Relaxed surfaces of As13Zr12 (P2/m)

Miller indices refer to the conventional cell with roughly a = 6.6 Å, b = 3.8 Å, c = 41.8 Å, beta = 93.0°. A slab's termination, or an adsorbate's site, needn't be the most stable one. Unless it was free, the lattice is the bulk crystal's, which may come from another functional.

A (001) slab (52 As and 48 Zr atoms), relaxed in r2SCAN with the first 82 atoms held:
100
Lattice="7.6538 0 0 3.8269 6.6476 0 0 0 56.7202" pbc="T T F"
As 3.827 2.302 12.19
As 7.654 2.302 12.19
As 5.74 5.636 12.19
As 9.567 5.636 12.19
Zr 3.827 0.091 13.864
Zr 7.654 0.091 13.864
Zr 5.74 3.423 13.855
Zr 9.567 3.423 13.855
As 1.913 1.205 15.405
As 5.74 1.205 15.405
As 3.827 4.526 15.411
As 7.654 4.526 15.411
Zr 3.827 2.312 16.989
Zr 7.654 2.312 16.989
Zr 5.74 5.636 16.989
Zr 9.567 5.636 16.989
As 3.827 0.098 18.567
As 7.654 0.098 18.567
As 5.74 3.42 18.573
As 9.567 3.42 18.573
Zr 1.913 1.202 20.122
Zr 5.74 1.202 20.122
Zr 3.827 4.533 20.114
Zr 7.654 4.533 20.114
As 3.827 2.323 21.787
As 7.654 2.323 21.787
As 5.74 5.636 21.787
As 9.567 5.636 21.787
Zr 1.913 1.185 23.489
Zr 5.74 1.185 23.489
Zr 3.827 4.535 23.492
Zr 7.654 4.535 23.492
As 3.827 0.054 25.026
As 7.654 0.054 25.026
As 5.74 3.481 25.064
As 9.567 3.481 25.064
Zr 3.827 2.261 26.478
Zr 7.654 2.261 26.478
As 1.913 1.112 28.164
As 5.74 1.112 28.164
As 3.827 4.414 28.198
As 7.654 4.414 28.198
Zr 3.827 2.237 29.838
Zr 7.654 2.237 29.838
Zr 5.74 5.499 29.763
Zr 9.567 5.499 29.763
As 5.74 3.328 31.4
As 9.567 3.328 31.4
As 3.827 6.639 31.359
As 7.654 6.639 31.359
Zr 1.913 1.1 32.929
Zr 5.74 1.1 32.929
Zr 3.827 4.439 32.926
Zr 7.654 4.439 32.926
As 3.827 2.217 34.624
As 7.654 2.217 34.624
As 5.74 5.545 34.628
As 9.567 5.545 34.628
Zr 1.913 1.111 36.346
Zr 5.74 1.111 36.346
Zr 3.827 4.434 36.345
Zr 7.654 4.434 36.345
As 0 0 37.849
As 3.827 0 37.849
As 1.913 3.324 37.849
As 5.74 3.324 37.849
Zr 3.827 2.214 39.353
Zr 7.654 2.214 39.353
Zr 5.74 5.537 39.352
Zr 9.567 5.537 39.352
As 1.913 1.103 41.07
As 5.74 1.103 41.07
As 3.827 4.43 41.074
As 7.654 4.43 41.074
Zr 3.827 2.209 42.772
Zr 7.654 2.209 42.772
Zr 5.74 5.547 42.769
Zr 9.567 5.547 42.769
As 3.827 0.008 44.339
As 7.654 0.008 44.339
As 1.913 3.32 44.298
As 5.74 3.32 44.298
Zr 7.654 2.313 7.857
As 1.974 1.169 8.889
As 5.68 1.169 8.889
As 7.654 4.593 8.894
As 3.827 4.525 9.006
Zr 3.827 0.093 10.503
Zr 7.654 0.052 10.452
Zr 5.704 3.437 10.457
Zr 9.604 3.437 10.457
Zr 3.827 4.428 45.805
Zr 1.865 1.147 45.942
Zr 5.789 1.147 45.942
Zr 7.654 4.375 45.923
As 7.654 2.228 47.5
As 5.762 5.552 47.541
As 9.546 5.552 47.541
As 3.827 2.205 47.555
Zr 3.827 4.444 48.757

A (102) slab (52 As and 48 Zr atoms), relaxed in r2SCAN with the first 47 atoms held:
100
Lattice="3.8269 0 0 0 44.4435 0 0 0 29.1137" pbc="T T F"
As 0 34.614 11.923
Zr 0 9.04 12.072
As 1.913 31.35 12.127
As 0 27.875 12.169
Zr 0 2.174 12.253
As 1.913 17.717 12.347
Zr 1.913 43.416 12.253
Zr 1.913 36.457 12.401
As 0 14.309 12.463
As 1.913 11 12.551
Zr 0 19.668 12.805
As 0 38.348 12.922
As 1.913 21.499 13.319
Zr 1.913 40.204 13.421
As 0 4.555 13.74
Zr 0 30.238 13.659
As 1.913 1.146 13.813
Zr 0 23.367 13.813
As 0 42.18 13.886
Zr 0 16.497 13.967
Zr 1.913 6.531 14.205
As 1.913 25.236 14.307
As 0 8.387 14.704
Zr 0 27.067 14.821
As 1.913 35.735 15.075
Zr 1.913 10.277 15.225
As 0 32.425 15.163
As 1.913 29.017 15.279
Zr 0 0.117 15.373
Zr 1.913 3.319 15.373
As 1.913 15.384 15.499
As 0 18.859 15.457
Zr 0 37.694 15.554
As 0 12.121 15.703
Zr 1.913 20.809 15.936
As 1.913 39.537 16.039
As 0 22.649 16.435
Zr 0 41.352 16.557
Zr 0 34.548 16.734
Zr 1.913 31.371 16.755
As 0 2.291 16.933
As 1.913 5.694 16.858
Zr 1.913 24.513 16.933
As 1.913 43.331 17.008
Zr 0 14.478 17.132
Zr 1.913 17.654 17.112
Zr 0 7.674 17.31
As 0 2.321 7.639
Zr 1.913 4.2 8.162
Zr 0 14.456 8.193
As 0 6.114 8.31
As 1.913 33.565 8.9
As 0 29.946 8.994
Zr 1.913 7.874 9.169
As 1.913 13.004 9.171
As 0 16.801 9.192
Zr 1.913 1.236 9.271
As 0 9.76 9.445
Zr 0 35.423 9.464
As 1.913 37.359 9.636
Zr 1.913 18.676 9.932
As 0 20.522 10.005
Zr 0 32.228 10.333
Zr 0 39.125 10.476
Zr 1.913 29.167 10.588
As 0 44.307 10.585
As 1.913 3.456 10.713
Zr 1.913 15.374 10.81
As 1.913 41.015 10.802
Zr 0 12.2 10.866
Zr 1.913 22.223 10.866
As 0 24.171 10.997
Zr 0 5.408 11.089
As 1.913 7.193 11.638
Zr 1.913 25.855 11.817
As 0 26.346 17.37
Zr 1.913 28.109 17.948
As 1.913 9.402 18.054
Zr 0 11.345 18.182
As 0 36.923 18.187
As 0 30.072 18.312
Zr 0 4.399 18.417
As 1.913 33.651 18.43
Zr 1.913 38.806 18.489
As 0 16.684 18.607
As 1.913 20.083 18.576
Zr 1.913 1.276 18.687
As 1.913 13.196 18.67
Zr 0 21.969 18.901
As 0 40.554 19.338
Zr 1.913 42.422 19.444
As 1.913 23.728 19.72
Zr 0 32.288 19.759
Zr 0 25.674 19.851
As 1.913 3.831 20.183
As 0 44.266 20.232
As 1.913 27.399 20.725
Zr 0 29.304 20.85
Zr 0 2.272 21.012
As 1.913 31.187 21.395

A (110) slab (104 As and 96 Zr atoms), relaxed in r2SCAN with the first 98 atoms held:
200
Lattice="7.6704 0 0 -1.7533 41.7324 0 0 0 29.8402" pbc="T T F"
As 1.995 25.623 11.715
As 5.839 25.623 11.72
Zr 2.049 30.312 11.86
Zr 5.958 33.595 11.982
Zr 2.069 33.67 11.953
As 2.086 38.455 12.078
As 5.918 38.459 12.077
Zr 0.008 1.449 12.195
Zr 3.843 1.45 12.195
Zr -0.001 4.865 12.272
Zr 3.847 4.868 12.28
As 0.009 9.629 12.393
As 3.826 9.595 12.382
Zr 0.072 14.302 12.543
Zr 3.931 14.298 12.556
Zr 0.087 17.667 12.633
Zr 3.929 17.675 12.637
As 0.09 22.383 12.748
As 3.923 22.377 12.747
As 3.961 28.834 12.925
As 0.036 28.873 12.874
As 0.169 35.205 13.104
As 4.015 35.164 13.11
As 0.173 41.652 13.262
As 4.008 41.652 13.262
As 1.929 6.367 13.42
As 5.754 6.408 13.415
As 5.808 12.738 13.599
As 2.062 12.699 13.65
As 2.009 19.189 13.776
As 5.846 19.195 13.778
Zr 2.012 23.905 13.892
Zr 5.84 23.897 13.888
Zr 2.026 27.27 13.982
Zr 5.838 27.274 13.969
As 2.089 31.943 14.131
As 5.943 31.977 14.143
Zr 5.922 36.704 14.245
Zr 2.1 36.707 14.252
Zr 2.091 40.123 14.33
Zr 5.926 40.122 14.33
As 0.012 3.117 14.446
As 3.851 3.113 14.448
Zr 3.811 7.977 14.543
Zr 0.03 7.902 14.572
Zr 0.05 11.26 14.665
As 0.104 15.949 14.809
As 3.93 15.949 14.804
Zr 0.095 20.746 14.92
Zr 3.93 20.746 14.92
As 0.085 25.543 15.031
As 3.93 25.543 15.036
Zr 0.139 30.231 15.175
Zr 4.049 33.515 15.298
Zr 0.16 33.59 15.268
As 0.177 38.374 15.394
As 4.009 38.379 15.392
Zr 1.933 1.369 15.51
Zr 5.769 1.368 15.51
Zr 1.938 4.788 15.595
Zr 5.76 4.785 15.588
As 1.916 9.515 15.697
As 5.77 9.548 15.709
Zr 2.021 14.218 15.872
Zr 5.833 14.222 15.858
Zr 5.848 17.587 15.948
Zr 2.019 17.595 15.952
As 2.013 22.297 16.063
As 5.851 22.302 16.064
As 2.052 28.754 16.241
As 5.797 28.792 16.19
As 2.106 35.084 16.425
As 5.93 35.125 16.42
As -1.737 41.572 16.578
As 2.099 41.572 16.578
As 0.02 6.287 16.736
As 3.845 6.328 16.731
As 3.899 12.658 16.915
As 0.153 12.619 16.966
As 0.1 19.109 17.092
As 3.937 19.115 17.093
Zr 0.102 23.825 17.208
Zr 3.931 23.817 17.204
Zr 0.117 27.19 17.297
Zr 3.929 27.194 17.284
As 0.18 31.863 17.447
As 4.034 31.897 17.458
Zr 0.19 36.626 17.568
Zr 4.013 36.624 17.56
Zr 0.181 40.043 17.645
Zr 4.017 40.042 17.646
As 1.942 3.032 17.764
As 5.773 3.037 17.762
Zr 5.791 7.821 17.887
Zr 1.901 7.897 17.858
Zr 5.811 11.18 17.98
As 2.021 15.869 18.12
As 5.865 15.869 18.125
As 2.165 32.141 7.645
As 5.913 32.068 7.762
As 0.002 3.269 7.989
As 3.836 3.273 7.985
As 0.081 16.1 8.249
As 3.915 16.103 8.248
Zr 3.997 30.461 8.689
Zr 0.196 33.533 8.773
Zr 4.001 33.657 8.806
Zr 5.748 1.65 9.084
Zr 1.93 1.652 9.083
Zr 1.905 4.839 9.153
Zr 5.766 4.838 9.15
Zr 2.003 14.489 9.347
As 5.823 28.547 9.274
Zr 5.831 14.474 9.392
Zr 5.835 17.636 9.443
As 2.003 22.534 9.418
As 5.838 22.537 9.424
Zr 1.999 17.654 9.452
As 1.998 28.849 9.549
As 2.081 35.399 9.667
As 5.949 35.373 9.674
As 2.086 41.597 9.787
As 5.921 41.608 9.791
As -0.007 6.596 9.96
As 3.837 6.555 9.976
As 0.072 12.793 10.209
As 3.923 12.79 10.219
As 0.082 19.312 10.315
As 3.922 19.31 10.315
Zr 0.089 23.842 10.63
Zr 3.919 23.841 10.639
Zr 3.943 27.408 10.74
Zr 0.035 27.456 10.73
As 0.163 32.04 10.883
As 4.017 31.998 10.911
Zr 0.17 36.697 11.028
Zr 4.012 36.696 11.033
Zr 0.167 40.273 11.098
Zr 4.003 40.269 11.098
As 1.924 3.194 11.234
As 5.759 3.19 11.233
Zr 1.924 7.884 11.381
Zr 5.728 7.933 11.374
Zr 1.984 11.439 11.464
As 2.005 16.024 11.548
As 5.838 16.018 11.547
Zr 2.006 20.824 11.5
Zr 5.84 20.818 11.5
Zr 2.019 20.689 18.293
Zr 5.857 20.681 18.289
As 2.02 25.45 18.338
As 5.855 25.439 18.338
Zr 5.873 30.048 18.379
Zr 2.132 33.56 18.467
Zr 5.936 33.608 18.459
As 2.101 38.302 18.607
As 5.936 38.297 18.606
Zr 0.022 1.219 18.742
Zr 3.856 1.223 18.743
Zr 0.019 4.795 18.813
Zr 3.847 4.796 18.808
As 3.842 9.495 18.929
As 0.027 9.452 18.957
Zr 0.156 14.032 19.117
Zr 3.918 14.085 19.106
Zr 0.103 17.594 19.169
Zr 3.936 17.593 19.168
As 0.105 22.291 19.359
As 3.939 22.289 19.359
As 0.115 28.689 19.643
As 3.935 28.693 19.635
As 0.196 34.895 19.881
As 4.023 34.938 19.864
As 0.186 41.616 20.049
As 4.021 41.628 20.053
As 1.91 6.118 20.167
As 5.778 6.094 20.174
As 5.862 12.65 20.297
Zr 2.023 23.798 20.55
Zr 5.861 23.789 20.549
Zr 2.026 27.016 20.451
Zr 5.855 26.998 20.495
As 2.043 12.966 20.586
As 2.023 18.89 20.571
As 5.856 18.91 20.562
Zr 2.094 36.653 20.689
Zr 5.955 36.653 20.686
Zr 2.113 39.842 20.756
Zr 5.929 39.84 20.756
Zr 3.857 7.835 21.032
Zr -0.007 7.959 21.067
Zr 3.862 11.03 21.151
Zr 0.112 20.543 21.216
Zr 3.933 20.545 21.219
As 0.11 25.379 21.625
As 3.944 25.376 21.62
As 0.188 38.223 21.852
As 4.024 38.219 21.856
As 1.946 9.425 22.08
As 5.694 9.354 22.194

A (11-2) slab (104 As and 96 Zr atoms), relaxed in r2SCAN with the first 131 atoms held:
200
Lattice="7.6704 0 0 2.0985 42.0975 0 0 0 31.7712" pbc="T T F"
As 1.99 14.04 11.722
As 5.914 14.01 11.778
Zr 3.946 22.156 11.765
Zr 7.782 22.156 11.765
As 1.979 30.303 11.752
As 5.903 30.272 11.808
Zr 4.042 38.256 11.878
Zr 7.865 38.252 11.871
Zr 3.86 2.671 12.113
Zr 7.695 2.672 12.113
As 3.956 17.402 12.411
As 7.782 17.401 12.406
As 5.781 7.721 12.549
As 1.935 7.761 12.537
As 4.032 33.533 12.509
As 7.886 33.568 12.515
As 2.032 23.874 12.649
As 5.865 23.868 12.649
As 2.12 40.083 12.743
As 5.951 40.087 12.74
Zr 3.902 12.749 13.007
Zr 3.969 28.895 13.097
Zr 7.781 28.896 13.084
Zr 2.029 19.199 13.278
Zr 5.871 19.207 13.281
As 1.943 1.329 13.408
As 5.778 1.329 13.408
Zr 3.881 9.418 13.444
Zr 7.662 9.487 13.403
Zr 2.102 35.338 13.372
Zr 5.992 35.269 13.413
Zr 7.783 25.549 13.536
Zr 3.954 25.557 13.539
Zr 2.015 15.861 13.719
Zr 5.873 15.86 13.733
Zr 2.082 32.007 13.81
As 3.864 4.673 14.074
As 7.703 4.669 14.076
As 3.952 20.882 14.167
As 7.789 20.888 14.168
As 1.952 11.223 14.308
As 5.768 11.188 14.302
As 4.048 36.995 14.28
As 7.873 37.035 14.268
As 2.028 27.354 14.405
As 5.872 27.355 14.411
Zr 2.124 42.085 14.703
Zr 5.959 42.084 14.704
Zr 1.941 6.5 14.938
Zr 5.789 6.504 14.945
As 7.751 14.483 15.009
As 7.74 30.746 15.038
As 4.005 14.453 15.065
Zr 2.037 22.599 15.052
Zr 5.872 22.599 15.052
As 3.994 30.716 15.094
Zr 2.133 38.699 15.165
Zr 5.955 38.695 15.158
Zr 1.95 3.114 15.4
Zr 5.785 3.115 15.4
As 2.046 17.845 15.698
As 5.872 17.844 15.693
As 3.872 8.164 15.836
As 7.696 8.204 15.824
As 2.123 33.976 15.796
As 5.977 34.011 15.802
As 3.956 24.311 15.936
As 7.793 24.317 15.936
As 4.042 40.53 16.027
As 7.881 40.526 16.03
Zr 1.992 13.192 16.294
Zr 2.059 29.338 16.384
Zr 5.872 29.339 16.371
Zr 7.79 19.642 16.565
Zr 3.962 19.65 16.567
As 3.868 1.772 16.695
As 7.704 1.772 16.695
Zr 1.972 9.861 16.731
Zr 5.753 9.93 16.69
Zr 4.082 35.712 16.7
Zr 7.863 35.781 16.659
Zr 2.045 26 16.826
Zr 5.874 25.992 16.823
Zr 3.964 16.303 17.02
Zr 7.776 16.304 17.006
Zr 7.843 32.45 17.097
As 1.955 5.116 17.361
As 5.793 5.112 17.363
As 2.042 21.325 17.454
As 5.88 21.331 17.455
As 3.859 11.631 17.589
As 7.713 11.666 17.595
As 2.139 37.438 17.566
As 5.964 37.478 17.555
As 3.963 27.798 17.698
As 7.789 27.797 17.692
Zr 1.952 0.43 17.991
Zr 5.787 0.431 17.99
Zr 3.88 6.947 18.232
Zr 7.702 6.943 18.225
As 5.841 14.927 18.296
Zr 3.963 23.043 18.339
Zr 7.798 23.043 18.339
As 5.83 31.189 18.325
As 2.096 14.896 18.352
As 2.085 31.159 18.381
Zr 4.046 39.138 18.445
Zr 7.894 39.142 18.452
Zr 3.876 3.558 18.687
Zr 7.711 3.557 18.687
As 3.963 18.287 18.98
As 7.808 18.288 18.985
As 1.962 8.607 19.122
As 5.787 8.647 19.111
As 7.884 34.419 19.083
As 4.067 34.454 19.089
As 2.047 24.754 19.223
As 5.884 24.76 19.223
As 2.133 40.973 19.314
As 5.971 40.969 19.317
Zr 7.753 13.635 19.581
Zr 3.962 29.782 19.657
Zr 7.821 29.781 19.671
Zr 2.053 20.093 19.854
Zr 5.881 20.085 19.852
Zr 5.954 36.224 19.946
As 1.959 2.215 19.982
As 5.794 2.215 19.982
Zr 7.733 10.304 20.018
Zr 3.844 10.373 19.977
Zr 2.173 36.155 19.987
As 3.858 3.8 7.659
As 7.694 3.801 7.656
Zr 1.951 5.532 8.568
Zr 5.766 5.53 8.57
Zr 1.933 2.393 9.013
Zr 5.783 2.395 9.016
As 3.858 7.386 9.106
As 7.695 7.351 9.116
As 2.03 16.976 9.225
As 5.859 16.98 9.216
As 2.182 33.216 9.276
As 5.933 33.137 9.424
As 3.858 0.741 9.987
As 7.693 0.732 9.984
Zr 3.941 18.719 10.133
Zr 7.786 18.714 10.126
Zr 7.889 34.739 10.21
Zr 4.02 34.868 10.21
Zr 1.922 8.979 10.297
Zr 5.8 8.962 10.31
Zr 3.963 15.527 10.543
Zr 7.765 15.519 10.577
Zr 4.002 31.688 10.599
As 2.026 20.567 10.674
As 5.865 20.564 10.672
As 2.108 36.72 10.808
As 5.973 36.695 10.811
As 1.943 4.254 10.898
As 5.777 4.259 10.899
As 3.865 10.728 11.028
As 7.689 10.68 10.975
Zr 4.037 41.716 11.48
Zr 7.874 41.72 11.481
Zr 3.852 6.085 11.683
Zr 7.703 6.086 11.683
Zr 7.809 26.362 20.138
Zr 2.054 16.684 20.203
Zr 5.86 16.732 20.192
Zr 3.966 26.35 20.154
Zr 5.913 32.749 20.313
As 1.926 11.916 20.904
As 3.968 21.644 20.924
As 7.803 21.648 20.918
As 2.055 28.199 20.898
As 5.889 28.185 20.903
As 5.845 11.98 20.993
As 4.054 37.817 21.042
As 7.898 37.782 21.049
Zr 0.045 0.707 21.166
Zr 3.872 0.706 21.169
Zr 2.051 23.527 21.476
Zr 5.885 23.525 21.474
Zr 2.127 39.647 21.59
Zr 5.986 39.65 21.588
As 7.827 15.474 21.68
As 3.975 31.593 21.758
As 7.819 31.596 21.77
As 3.941 15.857 21.888
Zr 5.753 14.18 22.316
As 4.057 41.389 22.514
As 7.892 41.391 22.515
As 3.97 25.016 22.695
As 7.811 25.032 22.674
Zr 2.059 30.034 22.804
Zr 5.894 30.02 22.853
Zr 2.064 26.87 23.199
Zr 5.886 26.851 23.205
As 3.978 28.572 24.162
As 7.813 28.57 24.158

A (110) slab (104 As and 96 Zr atoms), relaxed in r2SCAN with the first 132 atoms held:
200
Lattice="7.6704 0 0 -1.7533 41.7324 0 0 0 32.168" pbc="T T F"
As 2.086 38.455 11.764
As 5.918 38.459 11.762
Zr 0.008 1.449 11.88
Zr 3.843 1.45 11.88
Zr -0.001 4.865 11.957
Zr 3.847 4.868 11.965
As 0.009 9.629 12.078
As 3.826 9.595 12.067
Zr 0.072 14.302 12.228
Zr 3.931 14.298 12.241
Zr 0.087 17.667 12.318
Zr 3.929 17.675 12.322
As 0.09 22.383 12.433
As 3.923 22.377 12.432
As 3.961 28.834 12.61
As 0.036 28.873 12.56
As 0.169 35.205 12.789
As 4.015 35.164 12.795
As 0.173 41.652 12.947
As 4.008 41.652 12.947
As 1.929 6.367 13.105
As 5.754 6.408 13.1
As 2.062 12.699 13.335
As 5.808 12.738 13.285
As 2.009 19.189 13.461
As 5.846 19.195 13.463
Zr 2.012 23.905 13.577
Zr 5.84 23.897 13.573
Zr 2.026 27.27 13.667
Zr 5.838 27.274 13.654
As 2.089 31.943 13.816
As 5.943 31.977 13.828
Zr 2.1 36.707 13.937
Zr 5.922 36.704 13.93
Zr 2.091 40.123 14.015
Zr 5.926 40.122 14.015
As 0.012 3.117 14.131
As 3.851 3.113 14.133
Zr 3.811 7.977 14.228
Zr 0.03 7.902 14.257
Zr 0.05 11.26 14.35
As 0.104 15.949 14.494
As 3.93 15.949 14.489
Zr 0.095 20.746 14.605
Zr 3.93 20.746 14.605
As 0.085 25.543 14.716
As 3.93 25.543 14.721
Zr 0.139 30.231 14.86
Zr 4.049 33.515 14.983
Zr 0.16 33.59 14.953
As 0.177 38.374 15.079
As 4.009 38.379 15.077
Zr 1.933 1.369 15.195
Zr 5.769 1.368 15.195
Zr 1.938 4.788 15.28
Zr 5.76 4.785 15.273
As 1.916 9.515 15.383
As 5.77 9.548 15.394
Zr 5.833 14.222 15.544
Zr 2.021 14.218 15.557
Zr 2.019 17.595 15.637
Zr 5.848 17.587 15.633
As 2.013 22.297 15.748
As 5.851 22.302 15.749
As 2.052 28.754 15.926
As 5.797 28.792 15.875
As 2.106 35.084 16.11
As 5.93 35.125 16.105
As -1.737 41.572 16.263
As 2.099 41.572 16.263
As 0.02 6.287 16.421
As 3.845 6.328 16.416
As 3.899 12.658 16.6
As 0.153 12.619 16.651
As 0.1 19.109 16.777
As 3.937 19.115 16.778
Zr 0.102 23.825 16.893
Zr 3.931 23.817 16.889
Zr 0.117 27.19 16.982
Zr 3.929 27.194 16.969
As 0.18 31.863 17.132
As 4.034 31.897 17.143
Zr 4.013 36.624 17.246
Zr 0.19 36.626 17.253
Zr 0.181 40.043 17.331
Zr 4.017 40.042 17.331
As 1.942 3.032 17.449
As 5.773 3.037 17.447
Zr 1.901 7.897 17.543
Zr 5.791 7.821 17.573
Zr 5.811 11.18 17.665
As 2.021 15.869 17.805
As 5.865 15.869 17.81
Zr 2.021 20.666 17.921
Zr 5.856 20.666 17.921
As 2.02 25.463 18.037
As 5.846 25.463 18.032
Zr 5.901 30.151 18.176
Zr 2.14 33.435 18.298
Zr 5.921 33.51 18.269
As 2.1 38.299 18.393
As 5.938 38.294 18.395
Zr 0.024 1.289 18.511
Zr 3.86 1.288 18.511
Zr 0.028 4.707 18.596
Zr 3.851 4.705 18.589
As 0.007 9.435 18.698
As 3.861 9.468 18.71
Zr 0.112 14.138 18.872
Zr 3.924 14.141 18.859
Zr 3.939 17.506 18.949
Zr 0.11 17.515 18.953
As 0.104 22.216 19.063
As 3.941 22.222 19.065
As 0.142 28.674 19.241
As 3.888 28.712 19.191
As 0.197 35.003 19.426
As 4.021 35.045 19.421
As 0.189 41.492 19.579
As 4.024 41.492 19.579
As 1.935 6.248 19.731
As 5.781 6.206 19.736
As 1.99 12.577 19.916
As 5.914 12.539 19.966
As 2.028 19.035 20.094
As 5.861 19.029 20.093
Zr 2.022 23.737 20.204
Zr 5.864 23.745 20.208
Zr 2.02 27.113 20.285
Zr 5.878 27.11 20.298
As 5.941 31.783 20.448
As 2.125 31.816 20.459
As 0.002 3.247 7.682
As 3.836 3.247 7.68
As 0.081 16.159 7.976
As 3.915 16.16 7.973
Zr 1.926 1.627 8.778
Zr 5.753 1.626 8.782
Zr 1.909 4.825 8.845
Zr 5.763 4.824 8.842
Zr 2.001 14.523 9.038
Zr 5.833 14.503 9.087
Zr 2.005 17.709 9.182
Zr 5.832 17.69 9.183
As 2.086 41.571 9.501
As 5.922 41.572 9.5
As -0.007 6.59 9.641
As 3.837 6.556 9.651
As 0.075 12.812 9.879
As 3.919 12.812 9.892
As 0.083 19.412 10.012
As 3.924 19.42 10.008
As 0.242 32.127 10.538
As 3.99 32.01 10.691
As 1.924 3.186 10.922
As 5.759 3.182 10.923
Zr 0.171 40.167 10.855
Zr 4.003 40.166 10.854
Zr 1.925 7.881 11.061
Zr 5.725 7.931 11.054
Zr 1.982 11.449 11.142
As 2.005 16.039 11.246
As 5.838 16.027 11.247
Zr 2.005 20.711 11.424
Zr 5.845 20.711 11.423
Zr 2.053 30.416 11.642
Zr 5.949 33.453 11.739
Zr 2.074 33.587 11.754
Zr 2.107 39.873 20.443
Zr 5.942 39.868 20.436
Zr 2.096 36.586 20.674
Zr 3.879 7.833 20.789
Zr 0.006 7.972 20.801
Zr 5.958 36.521 20.765
Zr 3.891 11.005 20.878
Zr 0.106 20.7 21.103
Zr 3.945 20.701 21.103
As 0.112 25.384 21.278
As 3.946 25.372 21.281
Zr 3.975 29.966 21.382
Zr 4.022 33.494 21.444
Zr 0.216 33.432 21.461
As 0.192 38.386 21.772
As 4.023 38.38 21.766
As 1.968 9.392 21.861
As 5.715 9.298 21.988
As 2.027 21.991 22.519
As 5.868 21.999 22.514
As 2.034 28.595 22.632
As 5.877 28.597 22.647
As 2.118 34.824 22.936
As 5.957 34.484 22.977
Zr 0.119 23.721 23.343
Zr 3.945 23.702 23.344
Zr 0.028 36.355 23.348
Zr 4.215 36.363 23.347
Zr 0.12 26.907 23.439
Zr 3.951 26.888 23.488
As 2.036 25.25 24.557
As 5.871 25.251 24.552
